Relaxed crystal structures

BiV3O6 (P63/mcm), relaxed in r2SCAN+U+rVV10:
{"group": "P6_3/mcm", "cell": {"a": 4.784, "c": 11.743}, "sites": [["Bi", "2b", 0, 0, 0], ["V", "6g", 0.3379, 0, 0.25], ["O", "12k", 0.33, 0, 0.6479]]}

BiV3O6 (P21/c), relaxed in r2SCAN+U+rVV10:
{"group": "P2_1/n", "cell": {"a": 9.825, "b": 10.836, "c": 8.876, "beta": 107.26}, "sites": [["Bi", "4e", 0.752, 0.6512, 0.3006], ["Bi", "4e", 0.7526, 0.6534, 0.6967], ["V", "4e", 0.4192, 0.1031, 0.2211], ["V", "4e", 0.4123, 0.103, 0.5525], ["V", "4e", 0.42, 0.1075, 0.8955], ["V", "4e", 0.4331, 0.608, 0.2255], ["V", "4e", 0.426, 0.6197, 0.5551], ["V", "4e", 0.4425, 0.6158, 0.9004], ["O", "4e", 0.2147, 0.1513, 0.1602], ["O", "4e", 0.2027, 0.148, 0.4855], ["O", "4e", 0.211, 0.1548, 0.8206], ["O", "4e", 0.1093, 0.4757, 0.1248], ["O", "4e", 0.1136, 0.4703, 0.4557], ["O", "4e", 0.1128, 0.4819, 0.783], ["O", "4e", 0.5252, 0.7741, 0.259], ["O", "4e", 0.5325, 0.779, 0.5883], ["O", "4e", 0.5156, 0.7857, 0.9173], ["O", "4e", 0.4229, 0.4261, 0.2271], ["O", "4e", 0.4186, 0.4343, 0.5564], ["O", "4e", 0.4184, 0.435, 0.8884]]}

BiV3O6 (C2/m), relaxed in r2SCAN+U+rVV10:
{"group": "C2/m", "cell": {"a": 5.16, "b": 8.76, "c": 5.791, "beta": 106.57}, "sites": [["Bi", "2a", 0, 0, 0], ["V", "2d", 0, 0.5, 0.5], ["V", "4h", 0, 0.1747, 0.5], ["O", "4i", 0.2174, 0, 0.6874], ["O", "8j", 0.2271, 0.3357, 0.7007]]}

BiV3O6 (Cc), relaxed in r2SCAN+U+rVV10:
{"group": "Cc", "cell": {"a": 8.92, "b": 9.926, "c": 10.172, "beta": 90.36}, "sites": [["Bi", "4a", 0, 0.1127, 0], ["Bi", "4a", 0.1071, 0.3833, 0.499], ["V", "4a", 0.143, 0.1318, 0.6838], ["V", "4a", 0.1442, 0.1276, 0.3134], ["V", "4a", 0.3021, 0.3637, 0.8232], ["V", "4a", 0.3058, 0.3659, 0.1766], ["V", "4a", 0.4626, 0.1291, 0.6818], ["V", "4a", 0.4684, 0.132, 0.3179], ["O", "4a", 0.1332, 0.2355, 0.1479], ["O", "4a", 0.1342, 0.0722, 0.4978], ["O", "4a", 0.1338, 0.2277, 0.8551], ["O", "4a", 0.1345, 0.4934, 0.7525], ["O", "4a", 0.3001, 0.0033, 0.7488], ["O", "4a", 0.3024, 0.2712, 0.6478], ["O", "4a", 0.3019, 0.4311, 1], ["O", "4a", 0.3078, 0.266, 0.3495], ["O", "4a", 0.4666, 0.4964, 0.2486], ["O", "4a", 0.4688, 0.0705, 0.501], ["O", "4a", 0.4746, 0.2352, 0.8508], ["O", "4a", 0.4768, 0.2317, 0.1453]]}

BiV3O6 (Pbcm), relaxed in r2SCAN+U+rVV10:
{"group": "Pbcm", "cell": {"a": 5.141, "b": 7.08, "c": 12.357}, "sites": [["Bi", "4d", 1.0095, 0.8379, 0.25], ["V", "4a", 0, 0, 0], ["V", "8e", 0.4969, 0.1459, 0.0973], ["O", "8e", 0.8471, 0.0519, 0.1409], ["O", "8e", 0.3485, 0.8973, 0.0642], ["O", "4c", 0.1839, 0.25, 0], ["O", "4d", 0.3646, 0.1869, 0.25]]}

BiV3O6 (P212121), relaxed in r2SCAN+U+rVV10:
{"group": "P2_12_12_1", "cell": {"a": 9.373, "b": 10.81, "c": 8.933}, "sites": [["Bi", "4a", 0.0048, 0.6517, 0.0293], ["Bi", "4a", 0.0024, 0.6544, 0.6313], ["V", "4a", 0.6686, 0.105, -0.0011], ["V", "4a", 0.6672, 0.1078, 0.3293], ["V", "4a", 0.6665, 0.1003, 0.6661], ["V", "4a", 0.6847, 0.6072, 0.0008], ["V", "4a", 0.6976, 0.6144, 0.3258], ["V", "4a", 0.673, 0.6227, 0.6725], ["O", "4a", 0.461, 0.1605, 0.0049], ["O", "4a", 0.4523, 0.1394, 0.3325], ["O", "4a", 0.463, 0.1577, 0.6633], ["O", "4a", 0.3644, 0.4792, 0.0027], ["O", "4a", 0.3602, 0.4785, 0.3409], ["O", "4a", 0.3596, 0.4719, 0.6659], ["O", "4a", 0.7744, 0.7749, 0.0002], ["O", "4a", 0.7656, 0.7903, 0.3318], ["O", "4a", 0.784, 0.7766, 0.6697], ["O", "4a", 0.6756, 0.4232, 0.0011], ["O", "4a", 0.6748, 0.4324, 0.3347], ["O", "4a", 0.6631, 0.4375, 0.6614]]}

BiV3O6 (Pna21), relaxed in r2SCAN+U+rVV10:
{"group": "Pna2_1", "cell": {"a": 5.295, "b": 8.878, "c": 9.85}, "sites": [["Bi", "4a", 0.2047, 0.1052, 0.5807], ["V", "4a", 0.7887, 0.0365, 0.7902], ["V", "4a", 0.694, 0.1632, 0.2803], ["V", "4a", 0.314, 0.1653, 0.0136], ["O", "4a", 0.8534, 0.3297, 0.3799], ["O", "4a", 0.3632, 0.5042, 0.3704], ["O", "4a", 0.4635, 1.0321, 0.1636], ["O", "4a", 0.0183, 0.1761, 0.1513], ["O", "4a", 0.8659, 0.2053, 0.6717], ["O", "4a", 0.6337, 0.1633, 0.924]]}

BiGa3O6 (Pna21), no spin, relaxed in r2SCAN+U+rVV10:
{"group": "Pna2_1", "cell": {"a": 5.296, "b": 8.871, "c": 9.934}, "sites": [["Bi", "4a", 0.3384, 0.0773, 0.5807], ["Ga", "4a", 0.7658, 0.1383, 0.8025], ["Ga", "4a", 0.8804, 0.1497, 0.3437], ["Ga", "4a", 0.1919, 0.1665, 0.0581], ["O", "4a", 1.08, 0.298, 0.421], ["O", "4a", 0.4811, 0.532, 0.4151], ["O", "4a", 0.3271, 1.0192, 0.1815], ["O", "4a", -0.1268, 0.1659, 0.1608], ["O", "4a", 1.0247, 0.2344, 0.7059], ["O", "4a", 0.5382, 0.1619, 0.9583]]}

BiV3O6 (Pna21), relaxed in r2SCAN+U+rVV10:
{"group": "Pna2_1", "cell": {"a": 5.209, "b": 8.978, "c": 10.045}, "sites": [["Bi", "4a", 0.3879, 0.0998, 0.5807], ["V", "4a", 0.7975, 0.1551, 0.8283], ["V", "4a", 0.9784, 0.1415, 0.3376], ["V", "4a", 0.1544, 0.164, 0.0746], ["O", "4a", 0.1855, 0.2725, 0.4409], ["O", "4a", 0.4971, 0.5199, 0.453], ["O", "4a", 0.2588, 0.0225, 0.22], ["O", "4a", 0.8121, 0.1665, 0.1714], ["O", "4a", 0.0884, 0.2159, 0.7057], ["O", "4a", 0.4905, 0.1861, 0.9486]]}

BiGa3O6 (Pbcm), no spin, relaxed in r2SCAN+U+rVV10:
{"group": "Pbcm", "cell": {"a": 4.971, "b": 6.996, "c": 12.436}, "sites": [["Bi", "4d", 1.0369, 0.8653, 0.25], ["Ga", "4a", 0, 0, 0], ["Ga", "8e", 0.49, 0.16, 0.105], ["O", "8e", 0.8407, 0.0653, 0.1357], ["O", "8e", 0.3319, 0.91, 0.0773], ["O", "4c", 0.2094, 0.25, 0], ["O", "4d", 0.3524, 0.1981, 0.25]]}

BiGa3O6 (P212121), no spin, relaxed in r2SCAN+U+rVV10:
{"group": "P2_12_12_1", "cell": {"a": 9.254, "b": 10.779, "c": 8.794}, "sites": [["Bi", "4a", 0.0045, 0.6515, 0.0276], ["Bi", "4a", 0.0082, 0.6562, 0.6373], ["Ga", "4a", 0.6692, 0.1069, 0], ["Ga", "4a", 0.6643, 0.1056, 0.3317], ["Ga", "4a", 0.6633, 0.0983, 0.6677], ["Ga", "4a", 0.6795, 0.6028, -0.001], ["Ga", "4a", 0.7045, 0.6136, 0.3279], ["Ga", "4a", 0.6752, 0.6249, 0.6669], ["O", "4a", 0.4526, 0.1555, 0.0047], ["O", "4a", 0.447, 0.1434, 0.3329], ["O", "4a", 0.4556, 0.155, 0.6637], ["O", "4a", 0.367, 0.4804, 0.0023], ["O", "4a", 0.3627, 0.482, 0.3357], ["O", "4a", 0.365, 0.4813, 0.663], ["O", "4a", 0.782, 0.7847, 0.0008], ["O", "4a", 0.7711, 0.7881, 0.3315], ["O", "4a", 0.7837, 0.7831, 0.6672], ["O", "4a", 0.6714, 0.4223, 0.002], ["O", "4a", 0.6788, 0.4299, 0.3351], ["O", "4a", 0.6674, 0.4353, 0.6598]]}

BiV3O6 (P21/c), relaxed in r2SCAN+U+rVV10:
{"group": "P2_1/c", "cell": {"a": 8.89, "b": 9.339, "c": 11.263, "beta": 104.89}, "sites": [["Bi", "4e", 0.0628, 0.2449, 0.3469], ["Bi", "4e", 0.3404, 0.7436, 0.1545], ["V", "4e", 0.0523, 0.5699, 0.394], ["V", "4e", 0.1195, 0.0761, 0.6048], ["V", "4e", 0.2147, 0.5839, 0.8914], ["V", "4e", 0.2886, 0.0728, 0.1257], ["V", "4e", 0.3756, 0.5459, 0.3862], ["V", "4e", 0.4484, 0.0915, 0.5977], ["O", "4e", 0.0081, 0.5163, 0.7749], ["O", "4e", 0.0871, 0.615, 0.0207], ["O", "4e", 0.1049, 0.5768, 0.5731], ["O", "4e", 0.1303, 0.2151, 0.1553], ["O", "4e", 0.2086, 0.7033, 0.3597], ["O", "4e", 0.2295, 0.0836, 0.9375], ["O", "4e", 0.2375, 0.1109, 0.4707], ["O", "4e", 0.3215, 0.0195, 0.7065], ["O", "4e", 0.3421, 0.5371, 0.7793], ["O", "4e", 0.425, 0.6104, 0.0224], ["O", "4e", 0.4396, 0.5751, 0.5741], ["O", "4e", 0.475, 0.2036, 0.1596]]}
